Relaxed surfaces of Mg2Zr3HfN6 (C2/m)

Miller indices refer to the conventional cell with roughly a = 5.5 Å, b = 9.6 Å, c = 5.5 Å, beta = 109.3°. A slab's termination, or an adsorbate's site, needn't be the most stable one. Unless it was free, the lattice is the bulk crystal's, which may come from another functional.

A (131) slab (5 Hf, 10 Mg, 30 N and 15 Zr atoms), relaxed in PBEsol:
60
Lattice="7.1071 0 0 -2.8244 8.5183 0 0 0 24.0424" pbc="T T F"
N 1.082 0.297 7.478
N 5.295 1.764 7.517
N 2.565 3.169 7.544
N 3.98 6.023 7.482
Zr 3.172 1.071 7.615
Mg 0.38 2.483 7.574
Hf 4.624 3.908 7.62
N -0.402 4.611 7.555
Mg 1.818 5.281 7.581
Zr -1.037 6.717 7.634
N 1.091 7.471 7.554
Zr 3.249 8.142 7.623
N 3.215 1.024 9.695
N 4.632 3.909 9.685
N -1.024 6.735 9.73
N 3.222 8.122 9.7
Mg 1.083 0.351 9.786
Zr 5.392 1.773 9.831
N 0.383 2.448 9.771
Zr 2.456 3.205 9.837
Zr -0.308 4.566 9.804
N 1.795 5.335 9.777
Mg 3.927 6.006 9.794
Hf 1.105 7.393 9.814
N 1.078 0.351 12.013
Mg 3.204 1.05 12.009
N 5.313 1.8 12.022
Hf 0.364 2.473 12.021
N 2.523 3.145 12.02
Mg 4.632 3.895 12.033
N -0.349 4.594 12.029
N 3.937 5.998 12.028
Zr -1.048 6.732 12.021
N 1.075 7.466 12.014
Zr 3.202 8.16 11.986
Zr 1.809 5.303 12.057
Zr 1.037 0.379 14.239
Zr 5.38 1.74 14.205
Zr 2.444 3.172 14.211
Hf 3.906 6.071 14.229
Mg 1.084 7.457 14.248
N 0.345 2.497 14.271
N 4.621 3.921 14.348
Mg -0.355 4.594 14.256
N 1.789 5.341 14.342
N -1.072 6.728 14.313
N 3.217 8.128 14.266
N 3.204 1.036 14.358
Hf 3.212 1.037 16.423
Zr 4.664 3.874 16.428
Zr 1.762 5.321 16.419
Zr -1.058 6.746 16.408
N 1.131 0.334 16.488
N 5.271 1.776 16.499
Mg 0.349 2.462 16.468
N 2.541 3.181 16.526
N 3.921 5.993 16.489
Mg 3.193 8.182 16.462
N -0.353 4.648 16.565
N 1.031 7.44 16.56

A (10-1) slab (5 Hf, 10 Mg, 30 N and 15 Zr atoms), relaxed in PBEsol:
60
Lattice="6.3602 0 0 0 9.5401 0 0 0 24.0122" pbc="T T F"
N 1.644 0 7.538
N 4.693 0 7.52
N 1.606 3.22 7.524
N 4.719 3.228 7.484
N 1.606 6.32 7.524
N 4.719 6.312 7.484
Zr 3.179 1.59 7.591
Mg 6.331 1.568 7.564
Zr 6.318 4.77 7.633
Zr 3.179 7.95 7.591
Mg 6.331 7.972 7.564
Hf 3.182 4.77 7.666
N 3.158 1.584 9.69
N 6.348 1.58 9.734
N 3.155 4.77 9.721
N 6.334 4.77 9.731
N 3.158 7.956 9.69
N 6.348 7.96 9.734
Hf 1.544 0 9.799
Zr 4.803 0 9.805
Zr 1.54 3.135 9.81
Mg 4.755 3.159 9.782
Zr 1.54 6.405 9.81
Mg 4.755 6.381 9.782
N 1.619 0 11.976
N 4.728 0 12.036
Mg 3.174 1.588 12.006
Zr 6.354 1.609 12.006
N 1.593 3.189 12.035
N 4.755 3.189 11.977
Zr 3.174 4.77 12.006
Hf 6.354 4.77 12.006
N 1.593 6.351 12.035
N 4.755 6.351 11.977
Zr 6.354 7.932 12.006
Mg 3.174 7.952 12.006
Zr 1.545 0 14.207
Hf 4.803 0 14.213
Zr 4.807 3.135 14.202
Mg 1.592 3.159 14.23
Mg 1.592 6.381 14.23
Zr 4.807 6.405 14.202
N 3.189 1.584 14.322
N 6.359 1.58 14.278
N 0.013 4.77 14.281
N 3.192 4.77 14.291
N 3.189 7.956 14.322
N 6.359 7.96 14.278
Hf 3.166 4.77 16.346
Mg 0.017 1.568 16.448
Zr 3.168 1.59 16.421
Zr 0.03 4.77 16.379
Mg 0.017 7.972 16.448
Zr 3.168 7.95 16.421
N 1.654 0 16.492
N 4.703 0 16.474
N 1.628 3.228 16.529
N 4.741 3.22 16.488
N 1.628 6.312 16.529
N 4.741 6.32 16.488
